Relaxed point defects in TeZnGeO6 (P42nm)

Each is one defect in a periodic cell, named by the atoms that it adds and removes. Nearby atoms may have rearranged, and its site needn't be the most stable one. Unless it was free, the lattice is the bulk crystal's, which may come from another functional.

One interstitial O atom (Ge10O61Te10Zn10, charge -1, atomic moments summing to 0.9 μB), loosely relaxed in r2SCAN:
91
Lattice="4.5713 0 -8.962 9.1427 4.5713 0 4.5713 -9.1427 0" pbc="T T T"
O 10.461 -7.755 -8.856
O 12.347 -5.943 -8.852
Te 13.704 -4.573 -8.9
Te 9.138 -4.534 -8.926
Te 4.553 -0.012 -8.898
Te 9.15 0.004 -8.879
Te 13.716 0.001 -8.873
O 7.81 -5.961 -8.81
O 15.056 -3.193 -8.821
O 10.475 -3.123 -8.848
O 7.788 -1.378 -8.799
O 12.348 -1.362 -8.804
O 10.524 1.365 -8.811
O 15.085 1.366 -8.804
O 12.358 3.168 -8.81
O 10.147 -5.349 -7.579
O 8.138 -8.282 -7.521
Ge 11.377 -6.816 -7.477
O 14.636 -5.506 -7.501
O 8.196 -3.668 -7.508
O 12.754 -3.655 -7.505
O 5.524 -0.919 -7.498
O 10.065 -0.896 -7.46
O 14.656 -0.936 -7.494
O 12.792 0.926 -7.476
O 8.185 0.96 -7.541
Ge 6.872 -2.307 -7.419
Ge 11.397 -2.275 -7.43
Ge 16.001 -2.304 -7.433
Ge 11.43 2.283 -7.411
O 10.112 -7.231 -6.156
O 12.274 -6.085 -5.953
O 7.671 -6.009 -5.94
Zn 9.165 -4.628 -5.909
Zn 13.688 -4.608 -5.907
O 15.148 -3.159 -5.939
O 6.008 -3.146 -5.937
O 10.574 -3.142 -5.938
O 7.805 -1.58 -5.933
O 12.273 -1.451 -5.941
Zn 4.672 0.015 -5.888
Zn 13.72 -0.022 -5.9
O 10.599 1.416 -5.926
O 12.267 3.146 -5.924
Zn 8.99 0.098 -5.847
O 6.796 0.537 -5.404
Te 6.855 -6.889 -4.42
O 12.799 -3.646 -4.35
Te 6.862 -2.318 -4.408
Te 11.417 -2.289 -4.422
Te 6.844 2.189 -4.446
Te 11.441 2.275 -4.399
O 8.247 -8.233 -4.337
O 5.482 -5.526 -4.34
O 10.058 -5.508 -4.309
O 8.244 -3.672 -4.325
O 5.34 -1.121 -4.273
O 10.057 -0.931 -4.337
O 12.856 0.941 -4.343
O 10.033 3.611 -4.325
O 8.543 1.161 -4.135
O 7.76 -1.287 -3.052
O 5.92 -7.828 -3.029
O 7.776 -5.946 -3.021
O 12.264 -5.877 -3.025
Ge 4.583 -4.58 -2.961
Ge 13.67 -4.61 -2.959
O 5.995 -3.291 -2.997
O 10.505 -3.217 -3.011
O 3.16 -1.31 -2.992
O 12.356 -1.349 -3.026
O 5.932 1.304 -2.983
O 10.678 1.273 -2.952
Ge 9.158 -4.594 -2.95
Ge 4.564 -0.026 -2.932
Ge 9.222 0.008 -2.913
Zn 6.845 -6.875 -1.451
O 5.407 -5.42 -1.466
O 3.733 -3.708 -1.471
O 8.304 -3.721 -1.463
O 12.849 -3.743 -1.46
O 9.957 3.7 -1.452
O 9.983 -5.428 -1.44
Zn 2.292 -2.252 -1.403
Zn 6.887 -2.258 -1.441
Zn 11.447 -2.289 -1.425
O 5.414 -0.857 -1.435
O 9.996 -0.871 -1.423
O 3.722 0.833 -1.442
O 8.33 0.846 -1.423
Zn 6.875 2.283 -1.439

One interstitial Zn atom (Ge10O60Te10Zn11, charge +2), loosely relaxed in r2SCAN:
91
Lattice="4.5713 0 -8.962 9.1427 4.5713 0 4.5713 -9.1427 0" pbc="T T T"
Te 9.145 -4.57 -8.938
Te 13.756 -4.544 -8.901
Te 4.597 0.02 -8.911
Te 9.137 -0.013 -8.917
Te 13.689 -0.026 -8.923
O 15.034 1.379 -8.865
O 10.529 -7.744 -8.785
O 7.805 -5.951 -8.831
O 12.411 -5.946 -8.846
O 10.49 -3.191 -8.836
O 15.073 -3.151 -8.816
O 7.782 -1.396 -8.804
O 12.374 -1.421 -8.815
O 10.456 1.396 -8.807
O 12.419 3.183 -8.812
O 8.2 -8.201 -7.533
Ge 11.444 -6.692 -7.472
O 14.704 -5.461 -7.509
O 10.098 -5.434 -7.517
O 8.2 -3.699 -7.519
O 12.775 -3.681 -7.495
Ge 6.857 -2.442 -7.488
O 5.562 -0.91 -7.457
O 10.106 -0.941 -7.545
O 14.668 -0.884 -7.507
O 8.175 0.91 -7.456
O 12.745 0.899 -7.527
Ge 11.437 2.289 -7.45
Ge 11.445 -2.331 -7.439
Ge 15.998 -2.239 -7.438
Zn 6.869 0.003 -6.183
O 10.472 -7.54 -5.932
O 7.736 -6.009 -5.937
O 12.307 -5.99 -5.937
Zn 9.148 -4.569 -5.909
Zn 13.772 -4.56 -5.913
O 5.998 -3.148 -5.948
O 10.565 -3.129 -5.937
O 15.178 -3.104 -5.937
O 7.831 -1.6 -5.943
O 12.265 -1.46 -5.939
Zn 9.497 -0.093 -5.909
Zn 13.673 -0.005 -5.929
Zn 4.24 0.083 -5.9
O 10.561 1.504 -5.945
O 12.308 3.069 -5.945
Te 6.854 -6.809 -4.411
Te 11.451 -6.768 -4.38
O 5.51 -5.438 -4.355
Te 6.854 -2.372 -4.392
Te 11.449 -2.327 -4.411
O 5.58 -0.853 -4.442
O 8.147 0.859 -4.436
Te 11.433 2.286 -4.409
O 8.202 -8.21 -4.289
O 10.102 -5.43 -4.321
O 8.204 -3.707 -4.323
O 12.792 -3.7 -4.344
O 10.094 -0.932 -4.294
O 12.744 0.874 -4.347
O 10.127 3.702 -4.333
O 5.907 -7.729 -3.023
O 12.443 -5.951 -2.995
O 7.816 -5.929 -3.008
Ge 4.544 -4.591 -2.966
O 5.862 -3.19 -3.011
O 10.494 -3.209 -3.011
O 3.295 -1.387 -3.047
O 7.787 -1.391 -3.038
O 12.394 -1.403 -3.026
Ge 4.61 0.013 -2.96
Ge 9.115 -0.012 -2.963
O 5.931 1.397 -3.027
O 10.431 1.388 -3.043
Ge 9.156 -4.568 -2.927
Ge 13.758 -4.543 -2.946
O 5.431 -5.408 -1.475
O 3.696 -3.744 -1.477
O 8.303 -3.729 -1.451
O 12.882 -3.726 -1.456
Zn 2.295 -2.276 -1.458
O 5.447 -0.828 -1.473
O 9.984 -0.839 -1.475
O 3.711 0.824 -1.46
O 8.247 0.811 -1.477
O 10.055 3.769 -1.451
Zn 6.866 -6.861 -1.435
O 10.034 -5.392 -1.449
Zn 6.868 -2.288 -1.424
Zn 11.431 -2.275 -1.433
Zn 6.865 2.286 -1.406

One interstitial Te atom (Ge10O60Te11Zn10, charge +6), loosely relaxed in r2SCAN:
91
Lattice="4.5713 0 -8.962 9.1427 4.5713 0 4.5713 -9.1427 0" pbc="T T T"
Te 13.679 -0.031 -8.936
O 15.108 1.327 -8.856
O 10.542 -7.98 -8.755
O 7.65 -5.848 -8.812
O 12.329 -5.758 -8.784
O 15.139 -3.216 -8.815
O 12.275 -1.364 -8.833
O 10.663 1.265 -8.83
O 12.276 3.19 -8.837
O 10.675 -3.465 -8.716
O 7.577 -1.053 -8.638
O 8.207 -8.142 -7.555
O 9.872 -5.588 -7.518
O 14.662 -5.582 -7.544
O 12.837 -3.701 -7.473
O 8.315 -3.516 -7.534
O 9.982 -1.078 -7.549
O 5.366 -0.954 -7.483
O 14.559 -0.96 -7.504
O 12.863 0.965 -7.51
O 8.49 1.065 -7.527
Ge 6.809 -2.564 -7.423
Ge 11.441 -2.209 -7.436
Ge 15.959 -2.227 -7.405
Ge 11.461 2.238 -7.41
Ge 11.535 -5.027 -7.288
Te 6.819 0.286 -7.289
O 10.748 -3.389 -6.063
O 7.517 -1.198 -6.133
O 7.628 -5.955 -5.919
O 12.263 -5.926 -5.91
Zn 14.008 -4.663 -5.885
Zn 8.966 -4.539 -5.879
O 6.082 -3.203 -5.889
O 15.23 -3.156 -5.924
O 12.153 -1.395 -5.935
Zn 9.477 -0.107 -5.86
Zn 13.672 -0.03 -5.909
Zn 4.164 0.117 -5.862
O 5.995 1.258 -5.923
O 10.657 1.392 -5.937
O 12.238 3.117 -5.935
Te 6.821 -6.814 -4.366
O 10.001 -5.593 -4.418
O 12.924 -3.623 -4.402
O 8.269 -3.511 -4.359
Te 11.477 -2.378 -4.411
O 5.372 -0.983 -4.393
O 8.269 0.928 -4.449
Te 11.459 2.244 -4.389
Te 6.89 2.289 -4.395
O 8.245 -8.123 -4.265
O 5.407 -5.531 -4.343
Te 6.773 -2.275 -4.334
O 9.968 -1.133 -4.33
O 12.868 0.953 -4.339
O 10.074 3.575 -4.302
O 10.597 -3.37 -3.06
O 10.532 1.242 -3.052
O 5.993 1.264 -3.053
O 5.977 -7.806 -2.958
O 12.353 -5.892 -3.04
O 7.726 -5.824 -2.998
Ge 4.541 -4.6 -2.959
Ge 9.163 -4.6 -3.005
Ge 13.747 -4.554 -2.998
O 5.958 -3.297 -2.978
O 3.168 -1.328 -2.983
O 7.681 -1.273 -3.014
O 12.29 -1.325 -3.043
Ge 4.562 -0.02 -2.981
Ge 9.119 -0.025 -2.987
O 10.01 -5.528 -1.527
O 8.456 -3.682 -1.49
O 3.736 -3.63 -1.461
O 12.831 -3.629 -1.543
Zn 2.17 -2.281 -1.472
Zn 11.363 -2.228 -1.464
O 5.401 -1.009 -1.499
O 9.909 -0.906 -1.479
O 8.332 0.867 -1.482
Zn 6.89 2.233 -1.483
O 9.878 3.701 -1.455
O 5.329 -5.492 -1.446
Zn 6.924 -2.434 -1.412
O 3.832 0.879 -1.431
Zn 6.906 -6.82 -1.349
Te 13.483 -4.551 -0.065
Te 4.476 -4.581 -0.005
Te 9.311 -4.607 -0.041
Te 4.764 -0.032 -0.043

One interstitial Te atom (Ge10O60Te11Zn10, charge +4), loosely relaxed in r2SCAN:
91
Lattice="4.5713 0 -8.962 9.1427 4.5713 0 4.5713 -9.1427 0" pbc="T T T"
Te 9.133 -0.155 -8.951
Te 13.697 -0.022 -8.956
O 10.4 -2.979 -8.906
O 12.403 -1.421 -8.854
O 10.325 -7.781 -8.766
O 12.578 -6.011 -8.789
O 15.11 -3.168 -8.815
O 7.778 -1.477 -8.825
O 14.986 1.392 -8.847
O 12.28 3.094 -8.835
O 7.999 -6.063 -8.665
O 10.285 1.47 -8.719
O 10.334 -5.114 -7.727
O 12.753 -3.641 -7.568
O 8.164 -8.364 -7.489
O 14.606 -5.474 -7.475
O 8.112 -3.681 -7.547
Ge 11.444 -2.263 -7.46
O 5.469 -0.97 -7.536
O 10.153 -0.89 -7.509
O 14.652 -0.857 -7.525
O 8.136 0.713 -7.524
O 12.721 0.808 -7.517
Ge 6.783 -2.344 -7.436
Ge 15.846 -2.204 -7.395
Ge 11.531 2.153 -7.433
Ge 8.736 2.356 -7.273
Te 9.704 -6.892 -7.134
O 10.311 1.548 -6.067
O 10.571 -3.089 -5.964
O 12.355 -6.058 -5.929
O 7.661 -5.981 -5.926
Zn 9.054 -4.308 -5.919
Zn 13.626 -4.333 -5.885
O 5.915 -3.136 -5.937
O 15.133 -3.1 -5.931
O 7.67 -1.545 -5.947
O 12.325 -1.5 -5.942
Zn 9.138 -0.259 -5.885
Zn 13.685 -0.028 -5.897
O 12.231 3 -5.947
Zn 4.567 -0.324 -5.849
O 6.146 1.134 -5.777
O 10.095 -5.541 -4.463
O 8.205 -8.258 -4.396
Te 6.855 -6.868 -4.365
Te 6.803 -2.341 -4.409
Te 11.427 -2.288 -4.418
O 12.663 0.868 -4.377
Te 6.904 2.213 -4.364
Te 11.335 2.277 -4.394
O 10.041 3.692 -4.387
O 5.502 -5.492 -4.341
O 8.146 -3.73 -4.326
O 12.741 -3.684 -4.307
O 5.476 -0.961 -4.276
O 10.125 -0.884 -4.328
O 8.247 0.853 -4.349
O 10.453 -3.213 -3.061
O 7.814 -1.417 -3.068
O 5.905 -7.785 -2.979
O 7.846 -5.992 -2.984
O 12.374 -5.976 -3.002
Ge 4.542 -4.6 -2.999
Ge 9.175 -4.618 -3.018
Ge 13.703 -4.586 -2.975
O 5.852 -3.231 -3.025
O 3.176 -1.366 -3.048
O 12.387 -1.41 -3.011
Ge 4.512 0.011 -2.964
Ge 9.127 -0.041 -2.956
O 5.88 1.352 -2.997
O 10.407 1.379 -3.011
O 5.42 -5.362 -1.464
O 10.063 -5.334 -1.489
O 3.609 -3.756 -1.538
O 12.798 -3.819 -1.465
O 8.249 -3.745 -1.531
Zn 2.251 -2.298 -1.455
Zn 6.891 -2.255 -1.487
O 10.028 -0.851 -1.47
O 5.448 -0.831 -1.514
O 8.222 0.784 -1.473
O 9.998 3.7 -1.49
Zn 11.479 -2.283 -1.436
O 3.652 0.772 -1.42
Zn 6.753 2.223 -1.434
Zn 6.855 -6.83 -1.328
Te 9.146 -4.459 -0.047
Te 4.558 -4.391 -0.045
Te 9.066 4.41 -0.015

One interstitial Te atom (Ge10O60Te11Zn10, charge +5, atomic moments summing to 0.9 μB), loosely relaxed in r2SCAN:
91
Lattice="4.5713 0 -8.962 9.1427 4.5713 0 4.5713 -9.1427 0" pbc="T T T"
Te 13.704 -0.026 -8.938
O 10.716 1.215 -8.864
O 10.516 -7.952 -8.796
O 7.663 -5.862 -8.816
O 12.311 -5.738 -8.781
O 15.142 -3.229 -8.813
O 12.296 -1.365 -8.841
O 15.122 1.333 -8.847
O 12.274 3.181 -8.832
O 10.683 -3.461 -8.714
O 7.597 -1.063 -8.631
O 8.594 1.115 -7.638
O 8.207 -8.159 -7.549
O 9.869 -5.574 -7.517
O 14.656 -5.601 -7.55
O 12.849 -3.693 -7.468
O 8.297 -3.524 -7.541
O 9.997 -1.085 -7.547
O 14.569 -0.978 -7.511
O 5.386 -0.935 -7.488
O 12.874 0.954 -7.508
Ge 6.822 -2.488 -7.418
Ge 11.454 -2.192 -7.439
Ge 15.969 -2.241 -7.404
Ge 11.451 2.201 -7.424
Ge 11.525 -4.991 -7.281
Te 6.817 0.458 -7.233
O 10.753 -3.382 -6.068
O 7.584 -1.33 -6.022
O 7.633 -5.971 -5.914
O 12.245 -5.934 -5.924
Zn 14.006 -4.682 -5.885
Zn 8.943 -4.523 -5.886
O 6.061 -3.212 -5.913
O 15.216 -3.16 -5.924
O 12.18 -1.404 -5.931
Zn 9.415 -0.125 -5.877
Zn 13.7 -0.03 -5.913
Zn 4.166 0.08 -5.857
O 10.649 1.358 -5.938
O 12.216 3.097 -5.944
O 5.813 1.418 -5.825
O 8.231 0.932 -4.457
Te 6.818 -6.826 -4.363
O 9.996 -5.538 -4.392
O 12.911 -3.639 -4.401
Te 11.483 -2.372 -4.406
Te 6.799 -2.265 -4.381
O 5.387 -0.964 -4.4
Te 11.448 2.223 -4.393
Te 6.841 2.299 -4.386
O 8.206 -8.157 -4.259
O 5.417 -5.533 -4.341
O 8.27 -3.533 -4.343
O 9.993 -1.112 -4.336
O 12.86 0.938 -4.344
O 10.066 3.563 -4.301
O 5.953 -7.807 -2.958
O 12.34 -5.896 -3.04
O 7.726 -5.843 -2.992
Ge 4.558 -4.588 -2.964
Ge 9.152 -4.587 -2.999
Ge 13.735 -4.566 -2.991
O 5.964 -3.281 -3.006
O 10.592 -3.343 -3.048
O 3.171 -1.349 -2.998
O 7.693 -1.281 -3.022
O 12.314 -1.332 -3.038
Ge 4.563 -0.029 -2.984
Ge 9.114 -0.03 -2.991
O 10.522 1.241 -3.048
O 5.967 1.281 -3.027
O 10.004 -5.526 -1.522
O 8.45 -3.681 -1.483
O 12.825 -3.662 -1.529
O 3.739 -3.628 -1.468
Zn 2.198 -2.263 -1.459
Zn 11.38 -2.238 -1.459
O 5.399 -1.023 -1.509
O 9.925 -0.908 -1.482
O 8.35 0.867 -1.486
Zn 6.9 2.229 -1.479
O 9.88 3.683 -1.462
Zn 6.902 -6.829 -1.35
O 5.337 -5.474 -1.445
Zn 6.927 -2.419 -1.433
O 3.826 0.859 -1.449
Te 13.504 -4.578 -0.051
Te 4.471 -4.571 -0.002
Te 9.307 -4.61 -0.037
Te 4.757 -0.049 -0.05

One interstitial Ge atom (Ge11O60Te10Zn10, charge +4), loosely relaxed in r2SCAN:
91
Lattice="4.5713 0 -8.962 9.1427 4.5713 0 4.5713 -9.1427 0" pbc="T T T"
Te 9.108 -4.473 -8.959
Te 9.132 -0.145 -8.946
O 14.984 1.392 -8.852
O 10.32 -7.782 -8.777
O 12.539 -5.976 -8.774
O 15.135 -3.188 -8.8
O 10.466 -3.146 -8.831
O 7.774 -1.468 -8.827
O 12.398 -1.434 -8.848
O 12.271 3.159 -8.814
O 7.934 -6.059 -8.746
O 10.289 1.472 -8.73
O 8.258 -8.231 -7.461
O 14.59 -5.488 -7.47
O 10.113 -5.334 -7.515
O 8.105 -3.686 -7.537
O 12.781 -3.639 -7.538
O 5.466 -0.969 -7.533
O 10.143 -0.923 -7.529
O 14.664 -0.858 -7.522
O 8.132 0.721 -7.514
O 12.722 0.815 -7.528
Ge 6.786 -2.342 -7.44
Ge 11.455 -2.278 -7.44
Ge 15.885 -2.191 -7.412
Ge 11.526 2.162 -7.438
Ge 9.636 -7.004 -7.268
Ge 8.682 2.378 -7.264
O 10.322 1.546 -6.062
O 7.909 -6.132 -6.022
O 10.57 -3.078 -5.953
O 7.673 -1.535 -5.956
O 12.249 3.007 -5.955
O 12.387 -6.031 -5.885
Zn 9.084 -4.362 -5.911
Zn 13.673 -4.317 -5.867
O 5.917 -3.13 -5.938
O 15.153 -3.042 -5.93
O 12.328 -1.487 -5.937
Zn 4.577 -0.282 -5.85
Zn 9.153 -0.254 -5.9
Zn 13.694 -0.025 -5.896
O 5.873 1.409 -5.867
O 8.168 -8.321 -4.367
Te 6.904 -6.877 -4.364
O 5.579 -5.465 -4.358
O 10.116 -5.454 -4.413
Te 6.816 -2.335 -4.417
Te 11.427 -2.272 -4.415
O 8.133 0.836 -4.406
O 12.668 0.854 -4.371
Te 6.851 2.269 -4.398
Te 11.347 2.272 -4.406
O 10.084 3.721 -4.387
O 8.139 -3.739 -4.333
O 12.734 -3.682 -4.308
O 5.516 -0.921 -4.296
O 10.118 -0.862 -4.33
O 7.815 -1.427 -3.056
O 5.899 -7.762 -2.992
O 7.878 -6.001 -2.982
O 12.388 -5.991 -3.021
Ge 4.571 -4.6 -2.986
Ge 9.179 -4.587 -3.001
Ge 13.706 -4.588 -2.983
O 5.846 -3.21 -3.024
O 10.448 -3.168 -3.043
O 3.208 -1.41 -3.043
O 12.42 -1.405 -3.02
Ge 4.527 -0.011 -2.959
Ge 9.082 -0.019 -2.979
O 5.846 1.382 -3.024
O 10.364 1.396 -3.04
O 10.062 -5.328 -1.478
O 3.648 -3.768 -1.512
O 12.801 -3.828 -1.472
O 8.254 -3.731 -1.522
Zn 2.259 -2.335 -1.46
Zn 6.859 -2.288 -1.462
O 5.451 -0.851 -1.497
O 10.012 -0.836 -1.487
O 8.203 0.792 -1.473
O 10.017 3.69 -1.51
O 5.442 -5.38 -1.432
Zn 11.475 -2.274 -1.445
O 3.662 0.767 -1.424
Zn 6.763 2.239 -1.448
Zn 6.849 -6.862 -1.317
Te 9.148 -4.452 -0.038
Te 9.122 -0.026 -0.001
Te 9.115 4.423 -0.034

One interstitial Ge atom (Ge11O60Te10Zn10, charge +2), loosely relaxed in r2SCAN:
91
Lattice="4.5713 0 -8.962 9.1427 4.5713 0 4.5713 -9.1427 0" pbc="T T T"
Te 9.145 -4.583 -8.958
Te 9.218 -9.067 -8.929
O 7.768 -5.914 -8.857
Te 13.77 -4.556 -8.894
O 10.523 -3.267 -8.859
Te 13.659 -0.053 -8.938
O 14.972 1.362 -8.878
O 10.563 -7.724 -8.819
O 12.469 -6.009 -8.809
O 15.068 -3.151 -8.828
O 7.685 -1.488 -8.822
O 12.381 -1.458 -8.843
O 10.6 1.462 -8.829
O 12.546 3.209 -8.773
O 8.215 -8.11 -7.595
O 10.073 -5.487 -7.526
O 14.74 -5.436 -7.495
O 8.219 -3.714 -7.515
O 12.78 -3.703 -7.493
Ge 6.85 -2.478 -7.541
Ge 15.973 -2.205 -7.461
O 10.161 -1.08 -7.549
O 14.645 -0.897 -7.514
O 12.762 0.874 -7.511
Ge 11.469 2.284 -7.471
Ge 11.451 -6.689 -7.446
Ge 11.453 -2.366 -7.43
O 5.64 -0.805 -7.312
O 7.878 0.908 -7.101
O 7.71 -5.979 -5.951
O 6.054 -3.176 -5.971
O 15.192 -3.113 -5.955
Zn 9.615 -0.146 -6.001
Ge 6.777 0.022 -5.972
Zn 3.987 0.147 -5.973
O 10.529 1.516 -5.967
O 12.335 3.018 -5.956
O 12.194 -5.906 -5.886
Zn 9.165 -4.59 -5.926
Zn 13.763 -4.56 -5.913
O 10.595 -3.194 -5.914
O 7.808 -1.495 -5.932
O 12.293 -1.504 -5.916
Zn 13.659 -0.009 -5.942
O 10.364 -7.582 -5.823
O 5.687 -0.82 -4.589
O 8.007 0.812 -4.489
Te 6.831 -6.779 -4.429
O 5.486 -5.422 -4.374
Te 6.87 -2.427 -4.394
Te 11.453 -2.355 -4.411
O 12.715 0.848 -4.363
Te 11.412 2.263 -4.43
O 8.185 -8.172 -4.335
Te 11.419 -6.719 -4.335
O 10.064 -5.419 -4.294
O 8.242 -3.697 -4.346
O 12.802 -3.714 -4.329
O 10.07 -0.958 -4.322
O 10.122 3.693 -4.346
O 5.9 -7.708 -3.054
O 3.321 -1.404 -3.123
O 10.384 1.374 -3.074
O 7.785 -5.882 -3.036
Ge 4.513 -4.61 -2.975
Ge 13.781 -4.529 -2.951
O 5.832 -3.189 -3.04
O 10.492 -3.216 -3.001
O 7.775 -1.42 -3.048
O 12.369 -1.408 -3.028
Ge 9.123 -0.072 -2.966
Ge 4.554 0.078 -2.995
O 5.917 1.416 -3.017
O 7.892 3.187 -2.973
Ge 9.148 -4.558 -2.905
O 5.421 -0.827 -1.584
O 3.664 0.859 -1.624
Zn 6.902 -6.834 -1.456
O 5.42 -5.429 -1.498
O 3.692 -3.746 -1.5
O 12.902 -3.711 -1.47
Zn 2.276 -2.299 -1.479
O 9.984 -0.865 -1.486
O 8.241 0.778 -1.516
O 10.09 3.79 -1.471
O 10.043 -5.391 -1.448
O 8.281 -3.749 -1.44
Zn 6.815 -2.284 -1.425
Zn 11.43 -2.291 -1.436
Zn 6.916 2.307 -1.39
Te 4.555 -0.008 -0.03

One interstitial Ge atom (Ge11O60Te10Zn10, charge +3, atomic moments summing to 0.9 μB), loosely relaxed in r2SCAN:
91
Lattice="4.5713 0 -8.962 9.1427 4.5713 0 4.5713 -9.1427 0" pbc="T T T"
Te 9.133 -4.571 -8.957
Te 9.185 -9.088 -8.935
Te 13.771 -4.548 -8.901
O 10.497 -3.22 -8.852
Te 9.119 -0.054 -8.941
Te 13.662 -0.037 -8.926
O 14.975 1.406 -8.869
O 10.547 -7.728 -8.814
O 12.454 -5.984 -8.837
O 7.772 -5.919 -8.848
O 15.066 -3.141 -8.823
O 7.751 -1.421 -8.833
O 12.365 -1.442 -8.824
O 10.403 1.402 -8.78
O 12.478 3.171 -8.785
O 8.207 -8.144 -7.574
O 10.094 -0.996 -7.569
Ge 11.437 -6.677 -7.495
O 10.074 -5.456 -7.528
O 14.737 -5.445 -7.506
O 8.207 -3.683 -7.527
O 12.777 -3.702 -7.494
Ge 6.847 -2.467 -7.521
Ge 15.977 -2.206 -7.454
O 14.649 -0.874 -7.506
O 12.705 0.872 -7.528
Ge 11.433 2.283 -7.456
Ge 11.451 -2.365 -7.447
O 5.687 -0.829 -7.332
O 8.017 0.825 -7.304
O 6.032 -3.174 -5.965
O 7.823 -1.526 -5.956
Ge 6.839 -0.005 -6.021
O 10.52 1.54 -5.955
O 12.347 3.016 -5.954
O 10.458 -7.611 -5.943
O 7.722 -5.983 -5.947
O 12.254 -5.97 -5.94
Zn 9.148 -4.573 -5.933
Zn 13.776 -4.561 -5.921
O 10.564 -3.153 -5.944
O 15.201 -3.114 -5.945
O 12.245 -1.466 -5.942
Zn 9.657 -0.131 -5.935
Zn 13.649 -0.004 -5.938
Zn 3.993 0.144 -5.931
O 5.695 -0.799 -4.597
O 8.02 0.792 -4.574
Te 6.839 -6.773 -4.416
Te 11.44 -6.717 -4.354
O 5.494 -5.414 -4.365
O 12.795 -3.725 -4.352
Te 6.856 -2.433 -4.383
Te 11.451 -2.359 -4.413
O 12.705 0.848 -4.355
Te 11.424 2.28 -4.419
O 8.22 -8.16 -4.287
O 10.071 -5.435 -4.33
O 8.229 -3.708 -4.336
O 10.07 -0.971 -4.294
O 10.148 3.717 -4.347
O 3.339 -1.391 -3.092
O 10.363 1.384 -3.081
O 5.908 -7.713 -3.037
O 7.804 -5.9 -3.01
Ge 4.508 -4.603 -2.97
Ge 13.78 -4.532 -2.954
O 5.814 -3.171 -3.019
O 10.497 -3.232 -3.008
O 7.767 -1.405 -3.043
O 12.382 -1.42 -3.031
Ge 9.121 -0.075 -2.951
Ge 4.581 0.066 -2.952
O 5.94 1.395 -3.024
O 7.91 3.165 -2.986
Ge 9.159 -4.571 -2.913
Zn 6.871 -6.833 -1.451
O 5.416 -5.408 -1.492
O 3.671 -3.739 -1.492
O 12.886 -3.724 -1.477
Zn 2.265 -2.298 -1.484
O 9.984 -0.851 -1.468
O 5.442 -0.825 -1.512
O 3.686 0.833 -1.466
O 8.22 0.782 -1.498
O 10.084 3.782 -1.468
O 10.052 -5.4 -1.447
O 8.3 -3.742 -1.45
Zn 6.857 -2.296 -1.424
Zn 11.43 -2.289 -1.438
Zn 6.87 2.276 -1.381

O in place of one Zn atom (Ge10O61Te10Zn9, charge +2), loosely relaxed in r2SCAN:
90
Lattice="4.5713 0 -8.962 9.1427 4.5713 0 4.5713 -9.1427 0" pbc="T T T"
Te 9.164 -4.584 -8.911
Te 13.712 -4.576 -8.907
Te 4.565 0.016 -8.882
Te 9.143 0.006 -8.912
Te 13.696 0.011 -8.909
O 10.52 -7.792 -8.831
O 7.806 -5.983 -8.817
O 12.349 -5.942 -8.843
O 10.514 -3.204 -8.829
O 15.113 -3.224 -8.81
O 12.346 -1.368 -8.829
O 7.732 -1.339 -8.796
O 10.512 1.369 -8.842
O 15.055 1.413 -8.797
O 12.351 3.227 -8.821
Ge 11.434 -6.869 -7.478
O 10.091 -5.517 -7.514
O 14.632 -5.511 -7.497
O 8.229 -3.668 -7.511
O 12.786 -3.65 -7.504
O 10.071 -0.923 -7.51
O 14.64 -0.906 -7.518
O 8.235 0.944 -7.498
O 12.769 0.946 -7.51
Ge 11.428 2.3 -7.481
O 8.237 -8.206 -7.433
Ge 6.905 -2.332 -7.419
Ge 11.428 -2.288 -7.441
Ge 15.968 -2.253 -7.43
O 5.488 -0.917 -7.42
O 12.238 -6.055 -5.95
O 7.683 -5.988 -5.952
O 15.125 -3.118 -5.952
Zn 9.175 -4.599 -5.919
Zn 13.696 -4.579 -5.914
O 6.036 -3.159 -5.949
O 10.584 -3.135 -5.944
O 7.738 -1.455 -5.947
O 12.274 -1.438 -5.947
O 4.593 -0.049 -5.891
Zn 9.173 0.009 -5.921
Zn 13.691 0.015 -5.922
O 6.008 1.402 -5.945
O 10.632 1.5 -5.946
O 12.295 3.171 -5.942
Te 6.825 -6.827 -4.456
Te 6.902 -2.327 -4.455
O 8.255 -8.243 -4.408
Te 11.431 -2.286 -4.428
O 5.436 -0.909 -4.428
O 8.249 0.928 -4.36
Te 6.855 2.265 -4.395
Te 11.437 2.31 -4.38
O 5.485 -5.46 -4.339
O 10.073 -5.51 -4.341
O 8.239 -3.683 -4.338
O 12.803 -3.662 -4.34
O 10.06 -0.907 -4.348
O 12.79 0.938 -4.346
O 10.051 3.651 -4.343
O 5.966 -7.811 -3.051
O 7.818 -5.973 -3.055
O 5.893 -3.153 -3.055
O 7.74 -1.321 -3.058
O 12.358 -5.933 -3.018
Ge 4.546 -4.562 -2.958
Ge 9.171 -4.582 -2.954
O 10.499 -3.214 -3.029
O 12.355 -1.352 -3.029
O 3.222 -1.33 -3.003
Ge 4.56 0.012 -2.956
Ge 9.155 0.013 -2.962
O 5.931 1.317 -3.02
O 10.505 1.368 -3.01
Ge 13.708 -4.575 -2.941
Zn 6.857 -6.852 -1.455
O 5.432 -5.403 -1.486
O 9.997 -5.422 -1.459
O 3.714 -3.734 -1.45
O 8.299 -3.731 -1.474
O 5.401 -0.86 -1.471
O 9.986 -0.837 -1.461
O 3.721 0.857 -1.468
O 8.297 0.854 -1.472
O 12.877 -3.708 -1.449
Zn 2.281 -2.284 -1.411
Zn 6.864 -2.283 -1.442
Zn 11.417 -2.282 -1.437
Zn 6.867 2.29 -1.435
O 9.984 3.725 -1.435
